Relaxed crystal structures

RbNdTe2 (R-3m), relaxed in r2SCAN+rVV10:
{"group": "R-3m", "cell": {"a": 4.608, "c": 25.35}, "sites": [["Rb", "3a", 0, 0, 0], ["Nd", "3b", 0, 0, 0.5], ["Te", "6c", 0, 0, 0.2361]]}
